Relaxed surfaces of BMn2Ir10Co8 (P-6m2)

Miller indices refer to the conventional cell with roughly a = 5.4 Å, c = 11.0 Å. A slab's termination, or an adsorbate's site, needn't be the most stable one. Unless it was free, the lattice is the bulk crystal's, which may come from another functional.

A (0001) slab (2 B, 16 Co, 20 Ir and 4 Mn atoms), relaxed in r2SCAN:
42
Lattice="5.3495 0 0 0 9.2656 0 0 0 25.3538" pbc="T T F"
B 0 9.256 7.36
Mn 2.675 7.689 8.331
Mn 0 3.127 8.405
Ir 1.393 0.829 8.512
Ir 3.957 0.829 8.512
Ir 0 7.624 8.491
Ir 2.675 3.112 8.607
Ir 1.344 5.392 8.607
Ir 4.005 5.392 8.607
Co 0 9.242 10.511
Co 1.286 2.354 10.592
Co 4.063 2.354 10.592
Co 0 4.667 10.644
Co 2.675 4.653 10.621
Co 1.346 6.965 10.609
Co 4.003 6.965 10.609
Co 2.675 9.139 10.558
Ir 1.335 0.766 12.604
Ir 4.015 0.766 12.604
Ir 0 7.723 12.644
Ir 0 3.09 12.666
Ir 2.675 3.089 12.712
Ir 1.34 5.399 12.75
Ir 4.01 5.399 12.75
Ir 2.675 7.723 12.685
Co 0 0.02 14.734
Co 2.675 0.034 14.71
Co 1.327 2.331 14.745
Co 4.023 2.331 14.745
Co 0 4.504 14.795
Co 2.675 4.607 14.843
Co 1.392 6.987 14.761
Co 3.957 6.987 14.761
Ir 1.33 0.758 16.747
Ir 4.019 0.758 16.747
Ir 0 7.743 16.746
Ir 1.282 5.46 16.841
Ir 4.068 5.46 16.841
Ir 2.675 2.989 16.862
Mn 0 3.054 17.018
Mn 2.675 7.759 16.953
B 2.675 4.62 17.992

A (0001) slab (1 B, 8 Co, 10 Ir and 2 Mn atoms, net moment 0.7 μB), relaxed in r2SCAN with the first 8 atoms held:
21
Lattice="5.3495 0 0 -2.6748 4.6328 0 0 0 23.9908" pbc="T T F"
Co 0 0 10.561
Co -1.314 2.33 10.61
Co 1.314 2.33 10.61
Co 0 4.606 10.61
Ir 1.331 0.769 12.677
Ir 4.018 0.769 12.677
Ir 0 3.089 12.677
Ir 2.675 3.096 12.677
B 0 0 7.354
Mn 0 3.089 8.419
Ir 1.388 0.801 8.534
Ir 3.961 0.801 8.534
Ir 2.675 3.03 8.534
Co 0 0 14.769
Co -1.312 2.331 14.765
Co 1.312 2.331 14.765
Co 0 4.603 14.765
Ir 1.337 0.772 16.781
Ir 4.012 0.772 16.781
Ir 2.675 3.089 16.781
Mn 0 3.089 16.957

A (0001) slab with H2O added as an adsorbate (4 B, 32 Co, 2 H, 40 Ir, 8 Mn and 1 O atoms, net moment 0.1 μB), relaxed in r2SCAN with the first 50 atoms held:
87
Lattice="5.3495 9.2656 0 -5.3495 9.2656 0 0 0 25.3538" pbc="T T F"
B 0 9.256 6.11
B 0 18.522 6.11
Mn -2.675 7.689 7.081
Mn 2.675 7.689 7.081
Mn 0 3.127 7.155
Ir 0 7.624 7.241
Mn 0 12.393 7.155
Ir 0 16.89 7.241
Ir -3.957 10.095 7.262
Ir -1.393 10.095 7.262
Ir 1.393 10.095 7.262
Ir 3.957 10.095 7.262
Ir -1.344 5.392 7.357
Ir 1.344 5.392 7.357
Ir -2.675 12.378 7.357
Ir 2.675 12.378 7.357
Ir -1.344 14.658 7.357
Ir 1.344 14.658 7.357
Co -1.286 2.354 9.342
Co 1.286 2.354 9.342
Co -2.675 9.139 9.308
Co 2.675 9.139 9.308
Co 0 9.242 9.261
Co -1.286 11.62 9.342
Co 1.286 11.62 9.342
Co 0 18.507 9.261
Co -2.675 4.653 9.371
Co 0 4.667 9.394
Co 2.675 4.653 9.371
Co -4.003 6.965 9.359
Co -1.346 6.965 9.359
Co 1.346 6.965 9.359
Co 4.003 6.965 9.359
Co 0 13.933 9.394
Ir 0 3.09 11.416
Ir -2.675 7.723 11.435
Ir 0 7.723 11.394
Ir 2.675 7.723 11.435
Ir -4.015 10.032 11.354
Ir -1.335 10.032 11.354
Ir 1.335 10.032 11.354
Ir 4.015 10.032 11.354
Ir 0 12.355 11.416
Ir 0 16.988 11.394
Ir -1.34 5.399 11.5
Ir 1.34 5.399 11.5
Ir -2.675 12.355 11.462
Ir 2.675 12.355 11.462
Ir -1.34 14.665 11.5
Ir 1.34 14.665 11.5
Co 0 0.019 13.474
Co -1.318 2.345 13.502
Co 1.318 2.346 13.502
Co -3.957 6.981 13.506
Co -1.393 6.987 13.503
Co 1.393 6.986 13.503
Co 3.956 6.981 13.506
Co -2.666 9.3 13.451
Co 0 9.289 13.481
Co 2.666 9.3 13.451
Co -1.324 11.594 13.487
Co 1.324 11.594 13.486
Co 0 13.772 13.54
Co 0.001 4.502 13.555
Co -2.673 13.874 13.589
Co 2.672 13.874 13.589
Ir 0 7.744 15.486
Ir -4.008 10.01 15.477
Ir -1.331 10.02 15.493
Ir 1.332 10.02 15.492
Ir 4.008 10.01 15.478
Ir 0 17.014 15.487
Ir -1.284 5.467 15.58
Ir 1.283 5.467 15.581
Ir -2.665 12.25 15.604
Ir 2.665 12.25 15.603
Ir -1.281 14.726 15.585
Ir 1.28 14.726 15.585
Mn -2.674 7.757 15.708
Mn 2.674 7.756 15.709
Mn 0 12.316 15.758
Mn -0.001 3.051 15.895
B -2.675 13.884 16.729
B 2.675 13.884 16.728
O 0.003 2.757 18.103
H -0.741 2.175 18.303
H 0.8 2.251 18.308

A (0001) slab with NH3 added as an adsorbate (4 B, 32 Co, 3 H, 40 Ir, 8 Mn and 1 N atoms, net moment 0.4 μB), relaxed in r2SCAN with the first 50 atoms held:
88
Lattice="5.3495 9.2656 0 -5.3495 9.2656 0 0 0 25.3538" pbc="T T F"
B 0 9.256 6.11
B 0 18.522 6.11
Mn -2.675 7.689 7.081
Mn 2.675 7.689 7.081
Mn 0 3.127 7.155
Ir 0 7.624 7.241
Mn 0 12.393 7.155
Ir 0 16.89 7.241
Ir -3.957 10.095 7.262
Ir -1.393 10.095 7.262
Ir 1.393 10.095 7.262
Ir 3.957 10.095 7.262
Ir -1.344 5.392 7.357
Ir 1.344 5.392 7.357
Ir -2.675 12.378 7.357
Ir 2.675 12.378 7.357
Ir -1.344 14.658 7.357
Ir 1.344 14.658 7.357
Co -1.286 2.354 9.342
Co 1.286 2.354 9.342
Co -2.675 9.139 9.308
Co 2.675 9.139 9.308
Co 0 9.242 9.261
Co -1.286 11.62 9.342
Co 1.286 11.62 9.342
Co 0 18.507 9.261
Co -2.675 4.653 9.371
Co 0 4.667 9.394
Co 2.675 4.653 9.371
Co -4.003 6.965 9.359
Co -1.346 6.965 9.359
Co 1.346 6.965 9.359
Co 4.003 6.965 9.359
Co 0 13.933 9.394
Ir 0 3.09 11.416
Ir -2.675 7.723 11.435
Ir 0 7.723 11.394
Ir 2.675 7.723 11.435
Ir -4.015 10.032 11.354
Ir -1.335 10.032 11.354
Ir 1.335 10.032 11.354
Ir 4.015 10.032 11.354
Ir 0 12.355 11.416
Ir 0 16.988 11.394
Ir -1.34 5.399 11.5
Ir 1.34 5.399 11.5
Ir -2.675 12.355 11.462
Ir 2.675 12.355 11.462
Ir -1.34 14.665 11.5
Ir 1.34 14.665 11.5
Co 0.009 0.019 13.485
Co -1.329 2.328 13.489
Co 1.323 2.33 13.488
Co -0.01 4.5 13.54
Co -3.956 6.981 13.512
Co -1.394 6.982 13.512
Co 1.398 6.992 13.505
Co 3.952 6.99 13.505
Co -2.675 9.306 13.46
Co -0.01 9.285 13.485
Co 2.674 9.305 13.459
Co -1.323 11.596 13.488
Co 1.328 11.594 13.49
Co 0.01 13.766 13.54
Co -2.674 13.868 13.587
Co 2.675 13.881 13.599
Ir 0.015 7.738 15.493
Ir -4.017 10.042 15.5
Ir -1.334 10.042 15.5
Ir 1.325 10.02 15.498
Ir 4.023 10.02 15.497
Ir -0.016 17.003 15.493
Ir -1.271 5.459 15.602
Ir 1.293 5.453 15.587
Ir -2.676 12.275 15.615
Ir 2.674 12.25 15.612
Ir -1.294 14.718 15.589
Ir 1.27 14.724 15.602
Mn 0.002 3.058 15.732
Mn -2.675 7.766 15.701
Mn 2.675 7.755 15.684
Mn -0.003 12.323 15.732
B 2.674 13.88 16.742
B 2.673 4.63 16.872
N 2.667 4.67 18.455
H 1.809 4.256 18.817
H 2.726 5.634 18.78
H -1.887 13.418 18.827
